Relaxed structures from a DFT study of these cases:
- the reaction Hf(HCOO)3* + F* + HCOOH(g) → Hf(HCOO)4* + HF(g) at a top Hf atom (originally bonded to 6 F) on HfF4(100)
- the reaction Hf(HCOO)4* → Hf vacancy + Hf(HCOO)4(g) at a top Hf atom (originally bonded to 6 F) on HfF4(100)
- the reaction Hf* + 4 F* → Hf vacancy + HfF4(g) at a top Hf atom (originally bonded to 6 F) on HfF4(100)
- the reaction Hf* + 4 F* + 4 HCOOH(g) → Hf vacancy + Hf(HCOO)4(g) + 4 HF(g) at a top Hf atom (originally bonded to 6 F) on HfF4(100)
- the etch reaction HfF4(s) + 4 HCOOH(g) → Hf(HCOO)4(g) + 4 HF(g) of bulk HfF4 (C2/c)
- a top Hf atom (originally bonded to 6 F) carrying 3 HCOO (the surface has 3 F fewer) on HfF4(100)
- a top Hf atom (originally bonded to 6 F) carrying 4 HCOO (the surface has 4 F fewer) on HfF4(100)

They can include metastable forms and reference structures, such as a clean host or a free molecule. Learned potentials proposed many of the starting structures, and made any amorphous part.

A slab (C4F124H4Hf32O8), relaxed in r2SCAN+rVV10 with the first 54 atoms held:
172
Lattice="12.5099 0 0 -3.1301 12.1119 0 0 0 32.5" pbc="T T F"
F 6.862 3.337 6
F -0.847 4.198 6.009
F -0.958 9.393 6
F 3.844 10.254 6.009
F 12.185 1.041 6.611
F 3.534 3.062 6.595
F 4.365 7.097 6.611
F 8.224 9.118 6.595
F 9.27 5.714 6.898
F 1.45 11.769 6.898
F 7.005 0.626 7.086
F -0.815 6.682 7.086
F 9.272 3.13 7.294
F 1.452 9.186 7.294
Hf 7.364 2.529 7.61
Hf 10.753 4.718 7.566
Hf -0.456 8.585 7.61
Hf 2.933 10.774 7.566
F 1.586 2.205 8.095
F 6.276 8.261 8.095
F 4.196 5.037 8.199
F 8.885 11.093 8.199
F 5.468 2.561 8.308
F 10.158 8.617 8.308
F 11.482 2.902 8.389
F 3.661 8.958 8.389
Hf -0.117 1.059 8.47
Hf 3.429 3.119 8.461
Hf 4.573 7.115 8.47
Hf 8.118 9.175 8.461
F 7.421 4.031 8.985
F -0.319 5.206 9.028
F -0.399 10.087 8.985
F 4.371 11.262 9.028
F 1.973 4.347 9.243
F 6.662 10.404 9.243
F 10.512 0.708 9.254
F 3.602 1.217 9.28
F 8.157 1.512 9.276
F 6.129 6.044 9.302
F 2.691 6.764 9.254
F 8.292 7.274 9.28
F 0.337 7.568 9.277
F -1.691 12.1 9.302
F 9.638 5.04 9.384
F 1.818 11.096 9.384
F 0.243 1.979 10.409
F 4.248 3.604 10.396
Hf 7.881 5.522 10.368
Hf 1.084 5.927 10.354
F 4.932 8.034 10.41
F 8.938 9.661 10.396
Hf 0.06 11.578 10.368
Hf 5.774 11.983 10.354
F 7.16 0.303 11.431
F 0.603 4.201 11.435
F 6.289 4.598 11.417
F 2.773 5.406 11.417
F -0.648 6.362 11.443
F 0.845 9.968 11.448
F -1.534 10.644 11.403
F 7.469 11.465 11.427
F 4.667 0.379 11.525
F 2.284 0.911 11.511
F 9.425 1.513 11.522
F 8.647 3.912 11.473
F 9.359 6.45 11.503
F 6.981 6.981 11.507
F 1.628 7.594 11.486
F 5.3 10.259 11.461
Hf 0.915 2.273 12.33
F 2.783 3.075 12.323
Hf 4.389 4.419 12.307
F 4.694 6.438 12.341
Hf 5.611 8.322 12.342
F 7.474 9.145 12.347
Hf 9.081 10.486 12.31
F 0.006 0.39 12.362
F 11.417 2.558 12.704
F 3.615 8.623 12.75
F 9.838 8.627 12.747
F 5.171 2.562 12.759
F 10.341 4.744 13.048
Hf 5.972 0.7 13.139
F 7.55 2.05 13.129
Hf 9.429 2.87 13.126
Hf 10.629 6.774 13.133
F -0.279 8.132 13.098
Hf 1.6 8.927 13.093
F 2.534 10.796 13.075
F 0.873 3.652 13.891
F 5.683 4.75 13.944
F 3.165 4.861 13.938
F 1.894 7.021 13.942
F -2.095 10.823 13.902
F 4.052 0.53 14.012
F 9.728 0.978 14.039
F 1.672 1.245 14.004
F -0.284 5.818 14.018
F 8.74 6.512 14.009
F 6.33 7.243 13.999
F 5.641 9.662 13.957
F 0.275 10.258 13.985
F 7.892 10.926 14.008
F 4.478 11.824 13.99
F 8.079 4.149 14.062
F 10.213 3.206 15.032
Hf 1.441 5.3 15.04
F 6.082 1.4 15.119
Hf 7.132 5.664 15.13
F -1.776 7.598 15.072
F 2.305 9.238 15.052
Hf 6.167 11.324 15.105
Hf -0.647 11.747 15.092
F 0.696 0.062 16.029
F 2.231 3.567 15.98
F 0.555 6.928 16.149
F 4.507 10.387 16.143
F 8.315 0.676 16.246
F 6.653 3.808 16.238
F -0.128 4.456 16.173
F 2.871 5.989 16.238
F 5.425 6.095 16.192
F 7.661 7.285 16.248
F 6.936 9.753 16.217
F -1.071 9.969 16.172
F 1.149 11.243 16.173
F 8.824 5.115 16.278
F 10.672 0.051 16.395
F 2.871 1.144 16.441
Hf 2.662 10.055 16.945
Hf 6.898 1.928 17.038
Hf 10.483 4.052 16.965
Hf -0.92 8.067 16.994
F 3.414 8.155 17.005
F 11.514 2.291 17.188
F 10.873 6.115 17.19
F 8.8 2.83 17.257
F 4.859 2.129 17.395
F 9.619 8.548 17.394
F 0.926 9.069 17.426
F 4.141 4.443 17.519
F 3.115 12.039 17.462
Hf 2.923 2.823 17.731
F 5.688 8.045 17.696
Hf 12.215 0.361 17.884
Hf 7.599 8.665 17.889
Hf 4.251 6.467 17.971
F 8.27 10.593 18.161
F 1.265 1.794 18.276
O 1.574 4.318 18.431
F -1.92 11.443 18.51
O 2.171 6.467 18.619
O 6.133 5.673 18.722
C 1.37 5.518 18.76
O 8.059 6.82 18.808
F 6.957 2.128 18.917
F 10.483 4.158 18.85
F -0.797 7.89 18.872
O 3.169 9.841 18.935
C 7.342 5.808 19.023
H 0.389 5.751 19.194
F 11.328 0.854 19.478
H 7.836 4.954 19.507
O 4.084 7.886 19.603
F 6.97 9.066 19.643
O 3.585 3.016 19.668
C 3.695 9.049 19.789
O 3.995 5.219 19.958
C 3.943 4.048 20.347
H 3.809 9.463 20.797
H 4.211 3.832 21.389

A slab (C4F124H4Hf32O8), relaxed in r2SCAN+rVV10 with the first 54 atoms held:
172
Lattice="12.5099 0 0 -3.1301 12.1119 0 0 0 32.5" pbc="T T F"
F 6.862 3.337 6
F -0.847 4.198 6.009
F -0.958 9.393 6
F 3.844 10.254 6.009
F 12.185 1.041 6.611
F 3.534 3.062 6.595
F 4.365 7.097 6.611
F 8.224 9.118 6.595
F 9.27 5.714 6.898
F 1.45 11.769 6.898
F 7.005 0.626 7.086
F -0.815 6.682 7.086
F 9.272 3.13 7.294
F 1.452 9.186 7.294
Hf 7.364 2.529 7.61
Hf 10.753 4.718 7.566
Hf -0.456 8.585 7.61
Hf 2.933 10.774 7.566
F 1.586 2.205 8.095
F 6.276 8.261 8.095
F 4.196 5.037 8.199
F 8.885 11.093 8.199
F 5.468 2.561 8.308
F 10.158 8.617 8.308
F 11.482 2.902 8.389
F 3.661 8.958 8.389
Hf -0.117 1.059 8.47
Hf 3.429 3.119 8.461
Hf 4.573 7.115 8.47
Hf 8.118 9.175 8.461
F 7.421 4.031 8.985
F -0.319 5.206 9.028
F -0.399 10.087 8.985
F 4.371 11.262 9.028
F 1.973 4.347 9.243
F 6.662 10.404 9.243
F 10.512 0.708 9.254
F 3.602 1.217 9.28
F 8.157 1.512 9.276
F 6.129 6.044 9.302
F 2.691 6.764 9.254
F 8.292 7.274 9.28
F 0.337 7.568 9.277
F -1.691 12.1 9.302
F 9.638 5.04 9.384
F 1.818 11.096 9.384
F 0.243 1.979 10.409
F 4.248 3.604 10.396
Hf 7.881 5.522 10.368
Hf 1.084 5.927 10.354
F 4.932 8.034 10.41
F 8.938 9.661 10.396
Hf 0.06 11.578 10.368
Hf 5.774 11.983 10.354
F 7.159 0.314 11.421
F 8.659 3.901 11.445
F 0.613 4.194 11.439
F 6.29 4.599 11.417
F 2.775 5.399 11.413
F -0.646 6.34 11.446
F -1.531 10.649 11.4
F 7.468 11.462 11.422
F 4.667 0.389 11.502
F 2.288 0.922 11.515
F 9.43 1.513 11.518
F 9.352 6.434 11.524
F 6.98 6.984 11.509
F 1.639 7.572 11.51
F 0.84 9.964 11.457
F 5.297 10.261 11.459
Hf 0.915 2.276 12.34
Hf 4.384 4.426 12.308
F 4.692 6.446 12.333
Hf 5.61 8.328 12.337
Hf 9.081 10.48 12.307
F 0.013 0.386 12.355
F 2.786 3.082 12.362
F 7.475 9.142 12.356
F 5.17 2.565 12.744
F 11.422 2.555 12.726
F 3.612 8.621 12.74
F 9.853 8.617 12.727
F 10.369 4.743 13.042
Hf 5.958 0.702 13.116
F 7.55 2.062 13.137
Hf 9.422 2.883 13.109
Hf 10.652 6.769 13.146
F -0.261 8.11 13.061
Hf 1.606 8.92 13.105
F 2.514 10.799 13.056
F 0.884 3.667 13.912
F 5.664 4.765 13.929
F -2.093 10.795 13.892
F 4.014 0.503 13.982
F 9.732 0.989 14.018
F 1.642 1.242 14.026
F 8.071 4.227 13.969
F 3.164 4.911 13.956
F 1.898 7.042 14.047
F 6.323 7.251 14.006
F 5.621 9.664 13.951
F 0.268 10.203 14.032
F 7.883 10.947 13.987
F 4.469 11.819 13.955
F -0.269 5.816 14.092
F 8.781 6.557 14.054
F 10.131 3.23 15.03
F 2.372 9.277 15.036
F 6.061 1.383 15.064
Hf 1.472 5.267 15.116
Hf 7.122 5.675 15.113
F -1.689 7.643 15.058
Hf 6.15 11.349 15.077
Hf -0.674 11.729 15.096
F 2.306 3.548 15.974
F -2.491 12.104 16.009
F 6.676 3.832 16.111
F 6.964 9.75 16.136
F 1.152 11.247 16.14
F 8.289 0.752 16.181
F -0.11 4.386 16.231
F 5.374 6.02 16.208
F -1.068 9.986 16.233
F 4.532 10.43 16.177
F 8.805 5.138 16.267
F 0.633 6.864 16.262
F 7.629 7.266 16.275
F 10.604 0.019 16.407
F 2.818 1.051 16.507
F 2.943 5.819 16.456
Hf 2.661 10.105 16.921
Hf 6.841 1.981 16.974
F 4.792 2.355 17.03
Hf 10.438 4.071 16.965
Hf -0.881 8.056 16.998
F 3.36 8.16 17.016
F 11.274 2.253 17.147
F 10.886 6.112 17.143
F 8.702 2.893 17.321
F 9.654 8.466 17.328
F 6.194 0.014 17.405
F 0.948 9.085 17.418
F 5.699 8.111 17.6
Hf 2.886 2.723 17.787
Hf 7.635 8.736 17.823
Hf 12.169 0.422 17.851
F 1.001 2.001 17.953
Hf 4.331 6.581 18.005
F 8.531 10.544 17.995
O 4.179 4.33 18.461
O 6.355 5.734 18.511
O 1.619 4.278 18.607
F -1.906 11.751 18.649
F 6.681 2.254 18.842
F 10.459 4.202 18.85
O 2.335 6.401 18.832
O 8.122 7.028 18.936
F -0.769 7.864 18.874
O 3.184 9.982 18.897
C 1.495 5.48 18.969
C 7.494 5.935 18.983
F 11.118 0.749 19.39
F 3.329 1.865 19.416
H 0.545 5.752 19.447
F 6.864 9.366 19.449
H 8.012 5.093 19.46
O 4.188 8.084 19.562
C 4.398 4.488 19.74
C 3.79 9.242 19.742
O 4.503 5.636 20.158
H 4.472 3.595 20.366
H 3.967 9.696 20.723

A slab (C4F124H4Hf32O8), relaxed in r2SCAN+rVV10 with the first 54 atoms held:
172
Lattice="12.5099 0 0 -3.1301 12.1119 0 0 0 32.5" pbc="T T F"
F 6.862 3.337 6
F -0.847 4.198 6.009
F -0.958 9.393 6
F 3.844 10.254 6.009
F 12.185 1.041 6.611
F 3.534 3.062 6.595
F 4.365 7.097 6.611
F 8.224 9.118 6.595
F 9.27 5.714 6.898
F 1.45 11.769 6.898
F 7.005 0.626 7.086
F -0.815 6.682 7.086
F 9.272 3.13 7.294
F 1.452 9.186 7.294
Hf 7.364 2.529 7.61
Hf 10.753 4.718 7.566
Hf -0.456 8.585 7.61
Hf 2.933 10.774 7.566
F 1.586 2.205 8.095
F 6.276 8.261 8.095
F 4.196 5.037 8.199
F 8.885 11.093 8.199
F 5.468 2.561 8.308
F 10.158 8.617 8.308
F 11.482 2.902 8.389
F 3.661 8.958 8.389
Hf -0.117 1.059 8.47
Hf 3.429 3.119 8.461
Hf 4.573 7.115 8.47
Hf 8.118 9.175 8.461
F 7.421 4.031 8.985
F -0.319 5.206 9.028
F -0.399 10.087 8.985
F 4.371 11.262 9.028
F 1.973 4.347 9.243
F 6.662 10.404 9.243
F 10.512 0.708 9.254
F 3.602 1.217 9.28
F 8.157 1.512 9.276
F 6.129 6.044 9.302
F 2.691 6.764 9.254
F 8.292 7.274 9.28
F 0.337 7.568 9.277
F -1.691 12.1 9.302
F 9.638 5.04 9.384
F 1.818 11.096 9.384
F 0.243 1.979 10.409
F 4.248 3.604 10.396
Hf 7.881 5.522 10.368
Hf 1.084 5.927 10.354
F 4.932 8.034 10.41
F 8.938 9.661 10.396
Hf 0.06 11.578 10.368
Hf 5.774 11.983 10.354
F 7.151 0.324 11.398
F 8.646 3.899 11.447
F 6.285 4.605 11.42
F 2.766 5.4 11.425
F -0.647 6.357 11.438
F -1.53 10.634 11.411
F 7.456 11.452 11.436
F 4.675 0.391 11.493
F 2.282 0.899 11.525
F 9.427 1.511 11.525
F 0.602 4.2 11.453
F 9.348 6.446 11.521
F 6.974 6.988 11.494
F 1.637 7.594 11.484
F 0.856 9.982 11.467
F 5.288 10.262 11.467
F -0.004 0.38 12.333
Hf 0.91 2.272 12.338
F 2.778 3.064 12.32
Hf 4.378 4.422 12.313
F 4.678 6.445 12.339
Hf 5.608 8.321 12.325
F 7.476 9.143 12.348
Hf 9.09 10.478 12.313
F 11.42 2.552 12.734
F 5.169 2.569 12.752
F 3.619 8.634 12.757
F 9.85 8.624 12.756
F 10.364 4.742 13.005
Hf 5.964 0.705 13.1
F 7.547 2.075 13.131
Hf 9.421 2.894 13.111
Hf 10.656 6.766 13.143
F -0.271 8.122 13.075
Hf 1.604 8.908 13.114
F 2.522 10.804 13.114
F 4.019 0.532 13.942
F 0.896 3.62 13.943
F 5.673 4.771 13.929
F -2.118 10.833 13.937
F 4.536 11.821 13.85
F 9.743 1.014 14.035
F 1.593 1.215 14.017
F 8.085 4.221 14.005
F 3.164 4.805 13.971
F 1.88 6.994 13.951
F 6.344 7.247 13.966
F 5.654 9.631 13.972
F 0.264 10.237 14.004
F 7.876 10.928 14.01
F -0.28 5.793 14.064
F 8.789 6.541 14.052
F 10.16 3.282 15.035
Hf 6.121 11.339 15.026
F 6.101 1.313 15.068
Hf 1.472 5.248 15.122
Hf 7.11 5.698 15.115
F -1.706 7.619 15.073
F 2.282 9.211 15.067
Hf -0.617 11.77 15.09
F 4.468 10.429 16.047
F 6.694 3.817 16.127
F 8.33 0.7 16.185
F 2.132 3.635 16.249
F -0.194 4.466 16.227
F 2.944 6.053 16.195
F 5.427 6.12 16.18
F 0.584 6.882 16.21
F 7.613 7.369 16.216
F -1.033 9.987 16.226
F 1.158 11.271 16.159
F -2.364 12.069 16.202
F 10.656 0.117 16.311
F 2.864 1.24 16.291
F 8.768 5.216 16.32
F 6.897 9.886 16.317
Hf 2.67 10.087 16.944
Hf 6.899 1.951 16.993
Hf 10.407 4.169 16.95
Hf -0.868 8.081 16.99
F 3.461 8.206 17.04
F 11.354 2.34 17.142
F 4.922 2.255 17.178
F 8.776 2.886 17.245
F 10.848 6.167 17.24
F 9.641 8.484 17.316
F 0.959 9.069 17.431
F 3.137 12.074 17.418
F 4.107 4.456 17.583
Hf 12.021 0.539 17.741
F 5.753 8.035 17.815
Hf 7.659 8.741 17.861
Hf 3.046 2.66 17.986
Hf 4.263 6.449 17.981
F 8.786 10.65 18.017
F 1.091 1.658 18.199
O 6.303 5.59 18.553
O 2.179 6.27 18.586
F 3.368 0.968 18.833
O 1.677 4.089 18.849
F 10.47 4.166 18.842
F 6.947 2.115 18.871
C 1.437 5.322 18.94
O 8.024 6.993 18.908
F -0.823 7.992 18.881
O 3.139 9.936 18.926
C 7.439 5.864 18.976
F 11.162 0.703 19.409
H 8.023 5.059 19.445
H 0.462 5.599 19.367
F 7.038 9.532 19.473
O 3.991 7.957 19.597
O 3.996 3.21 19.816
C 3.643 9.127 19.783
O 4.246 5.456 19.944
C 4.315 4.286 20.386
H 3.769 9.551 20.786
H 4.685 4.18 21.415

A slab (C4F124H4Hf32O8), relaxed in r2SCAN+rVV10 with the first 54 atoms held:
172
Lattice="12.5099 0 0 -3.1301 12.1119 0 0 0 32.5" pbc="T T F"
F 6.862 3.337 6
F -0.847 4.198 6.009
F -0.958 9.393 6
F 3.844 10.254 6.009
F 12.185 1.041 6.611
F 3.534 3.062 6.595
F 4.365 7.097 6.611
F 8.224 9.118 6.595
F 9.27 5.714 6.898
F 1.45 11.769 6.898
F 7.005 0.626 7.086
F -0.815 6.682 7.086
F 9.272 3.13 7.294
F 1.452 9.186 7.294
Hf 7.364 2.529 7.61
Hf 10.753 4.718 7.566
Hf -0.456 8.585 7.61
Hf 2.933 10.774 7.566
F 1.586 2.205 8.095
F 6.276 8.261 8.095
F 4.196 5.037 8.199
F 8.885 11.093 8.199
F 5.468 2.561 8.308
F 10.158 8.617 8.308
F 11.482 2.902 8.389
F 3.661 8.958 8.389
Hf -0.117 1.059 8.47
Hf 3.429 3.119 8.461
Hf 4.573 7.115 8.47
Hf 8.118 9.175 8.461
F 7.421 4.031 8.985
F -0.319 5.206 9.028
F -0.399 10.087 8.985
F 4.371 11.262 9.028
F 1.973 4.347 9.243
F 6.662 10.404 9.243
F 10.512 0.708 9.254
F 3.602 1.217 9.28
F 8.157 1.512 9.276
F 6.129 6.044 9.302
F 2.691 6.764 9.254
F 8.292 7.274 9.28
F 0.337 7.568 9.277
F -1.691 12.1 9.302
F 9.638 5.04 9.384
F 1.818 11.096 9.384
F 0.243 1.979 10.409
F 4.248 3.604 10.396
Hf 7.881 5.522 10.368
Hf 1.084 5.927 10.354
F 4.932 8.034 10.41
F 8.938 9.661 10.396
Hf 0.06 11.578 10.368
Hf 5.774 11.983 10.354
F 7.175 0.343 11.417
F 4.677 0.442 11.445
F 6.301 4.59 11.425
F 2.79 5.383 11.37
F -0.67 6.332 11.406
F -1.548 10.667 11.409
F 7.449 11.453 11.427
F 2.284 0.927 11.518
F 9.432 1.531 11.514
F 8.687 3.918 11.462
F 0.622 4.199 11.475
F 9.367 6.419 11.51
F 6.991 6.98 11.524
F 0.81 9.952 11.452
F 5.282 10.261 11.456
F 1.642 7.522 11.574
F -0.016 0.385 12.337
Hf 4.379 4.433 12.295
F 4.705 6.444 12.284
Hf 5.608 8.341 12.329
Hf 9.066 10.479 12.312
Hf 0.91 2.261 12.352
F 2.785 3.077 12.397
F 7.475 9.136 12.359
F 3.629 8.589 12.738
F 9.856 8.611 12.719
F 5.172 2.588 12.754
F 11.418 2.573 12.766
F 2.532 10.808 12.89
F -0.255 8.106 13.049
Hf 5.936 0.703 13.093
Hf 9.404 2.879 13.133
Hf 10.671 6.767 13.104
Hf 1.649 8.936 13.145
F 7.537 2.069 13.165
F 10.359 4.746 13.16
F 3.983 0.449 13.868
F 8.031 4.267 13.93
F 3.093 5.013 13.88
F -2.12 10.762 13.9
F 9.719 0.963 13.959
F 1.582 1.165 14.023
F 0.91 3.59 13.983
F 5.603 4.823 13.951
F -0.158 5.802 13.954
F 8.745 6.594 13.988
F 6.247 7.283 14.025
F 5.628 9.701 13.955
F 0.277 10.16 14.014
F 7.873 10.946 13.996
F 4.417 11.83 13.961
F 1.857 7.163 14.243
F 2.552 9.491 14.946
Hf -0.646 11.654 15.048
F 5.965 1.389 15.053
F 9.973 3.14 15.124
Hf 1.453 5.257 15.101
Hf 7.127 5.722 15.064
F -1.669 7.499 15.052
Hf 6.095 11.393 15.083
F 2.455 3.66 15.992
F 6.617 3.827 16.026
F 8.29 0.889 16.127
F -0.364 4.304 16.12
F 1.129 11.284 16.084
F 7.682 7.391 16.164
F -1.101 9.899 16.184
F 7.01 9.89 16.199
F 4.581 10.557 16.218
F -2.364 11.92 16.179
F 10.672 0.175 16.339
F 2.856 1.113 16.257
F 8.741 5.194 16.252
F 2.999 5.929 16.361
F 5.532 5.998 16.377
F 0.55 6.516 16.435
F 0.989 8.811 16.722
F 0.714 2.223 16.926
Hf 6.751 2.017 16.952
Hf 10.303 4.117 17.032
Hf -0.843 7.994 16.951
F 3.353 8.214 17.034
F 4.666 2.325 17.111
Hf 2.616 10.155 17.053
F 10.78 6.13 17.244
F 6.203 0.098 17.407
F 8.554 2.992 17.383
F 9.7 8.467 17.447
F 10.943 2.25 17.612
F 5.754 8.137 17.593
Hf 12.177 0.625 17.724
Hf 2.659 2.564 17.687
Hf 7.697 8.795 17.771
Hf 4.27 6.63 17.938
F 8.713 10.696 17.975
O 4.123 4.414 18.359
O 1.491 4.131 18.53
F 1.709 0.95 18.585
F 1.469 10.384 18.558
F 6.562 2.403 18.815
O 7.947 6.972 18.82
F -0.532 7.975 18.812
O 3.967 10.041 18.775
F 10.278 4.344 18.917
O 2.334 6.202 18.878
C 1.446 5.326 18.965
O 5.954 5.993 19.136
C 7.185 6.126 19.347
C 4.297 3.749 19.436
F 7.036 9.415 19.446
H 0.513 5.615 19.466
F 11.761 0.685 19.561
O 3.664 2.676 19.588
O 4.129 7.942 19.563
C 4.222 9.208 19.663
H 7.65 5.422 20.05
H 4.966 4.122 20.212
H 4.562 9.584 20.634
